Relaxed surfaces of NiSiLi (P4/nmm)

Miller indices refer to the conventional cell with roughly a = 3.8 Å, c = 5.8 Å. A slab's termination, or an adsorbate's site, needn't be the most stable one. Unless it was free, the lattice is the bulk crystal's, which may come from another functional.

A (001) slab (4 Li, 4 Ni and 4 Si atoms), relaxed in RPBE:
12
Lattice="3.932 0 0 0 3.932 0 0 0 23.8136" pbc="T T F"
Li 2.949 2.949 7.155
Si 0.983 0.983 7.778
Ni 2.949 0.983 8.957
Ni 0.983 2.949 8.957
Si 2.949 2.949 10.154
Li 0.983 0.983 10.9
Li 2.949 2.949 12.914
Si 0.983 0.983 13.66
Ni 2.949 0.983 14.856
Ni 0.983 2.949 14.856
Si 2.949 2.949 16.036
Li 0.983 0.983 16.659

A (001) slab with H added as an adsorbate (1 H, 8 Li, 8 Ni and 8 Si atoms), relaxed in RPBE with the first 14 atoms held:
25
Lattice="3.932 3.932 0 -3.932 3.932 0 0 0 23.8136" pbc="T T F"
Li -0.983 2.949 5.905
Li 2.949 2.949 5.905
Si 0.983 0.983 6.528
Si 0.983 4.915 6.528
Ni -0.983 0.983 7.707
Ni -2.949 2.949 7.707
Ni 0.983 2.949 7.707
Ni -0.983 4.915 7.707
Si -0.983 2.949 8.904
Si 2.949 2.949 8.904
Li 0.983 0.983 9.65
Li 0.983 4.915 9.65
Li -0.983 2.949 11.664
Li 2.949 2.949 11.664
Si 0.983 0.983 12.41
Si 0.983 4.915 12.41
Ni 1.02 2.949 13.633
Ni 2.949 4.877 13.634
Ni -0.983 4.952 13.633
Ni 0.945 6.881 13.634
Si -0.983 2.949 14.762
Si 2.949 2.949 14.91
Li 0.983 0.983 15.391
Li 0.983 4.915 15.391
H 2.949 2.949 16.461

A (001) slab with H added as an adsorbate (1 H, 8 Li, 8 Ni and 8 Si atoms), relaxed in RPBE with the first 14 atoms held:
25
Lattice="3.932 3.932 0 -3.932 3.932 0 0 0 23.8136" pbc="T T F"
Li -0.983 2.949 5.905
Li 2.949 2.949 5.905
Si 0.983 0.983 6.528
Si 0.983 4.915 6.528
Ni -0.983 0.983 7.707
Ni -2.949 2.949 7.707
Ni 0.983 2.949 7.707
Ni -0.983 4.915 7.707
Si -0.983 2.949 8.904
Si 2.949 2.949 8.904
Li 0.983 0.983 9.65
Li 0.983 4.915 9.65
Li -0.983 2.949 11.664
Li 2.949 2.949 11.664
Si 0.971 1.046 12.404
Si 0.971 4.852 12.404
Ni -2.923 2.949 13.499
Ni -0.99 4.909 13.598
Ni 2.942 4.921 13.598
Ni 0.978 2.949 13.752
Si -0.893 6.881 14.761
Si -1.057 2.949 14.865
H 0.61 2.949 15.393
Li -2.935 4.833 15.424
Li 0.997 4.997 15.424

A (001) slab with CO added as an adsorbate (1 C, 8 Li, 8 Ni, 1 O and 8 Si atoms), relaxed in RPBE with the first 14 atoms held:
26
Lattice="3.932 3.932 0 -3.932 3.932 0 0 0 23.8136" pbc="T T F"
Li -0.983 2.949 5.905
Li 2.949 2.949 5.905
Si 0.983 0.983 6.528
Si 0.983 4.915 6.528
Ni -0.983 0.983 7.707
Ni -2.949 2.949 7.707
Ni 0.983 2.949 7.707
Ni -0.983 4.915 7.707
Si -0.983 2.949 8.904
Si 2.949 2.949 8.904
Li 0.983 0.983 9.65
Li 0.983 4.915 9.65
Li -0.983 2.949 11.664
Li 2.949 2.949 11.664
Si 0.983 0.983 12.396
Si 0.982 4.92 12.419
Ni -0.976 0.98 13.606
Ni 0.983 2.944 13.599
Ni -2.949 2.959 13.613
Ni -0.991 4.912 13.607
Si -0.978 2.946 14.775
Si 2.945 2.947 14.775
Li 0.983 4.915 15.4
Li 0.983 0.984 15.479
C 0.942 1.417 17.585
O 0.913 1.739 18.684
